Relaxed crystal structures

Bi6ZrO12 (R-3), relaxed in r2SCAN:
{"group": "R-3", "cell": {"a": 10.237, "c": 9.611}, "sites": [["Bi", "18f", 0.0451, 0.2464, 0.6649], ["Zr", "3a", 0, 0, 0], ["O", "18f", 0.0395, 0.1898, 0.8827], ["O", "18f", 0.0378, 0.2056, 0.3824]]}
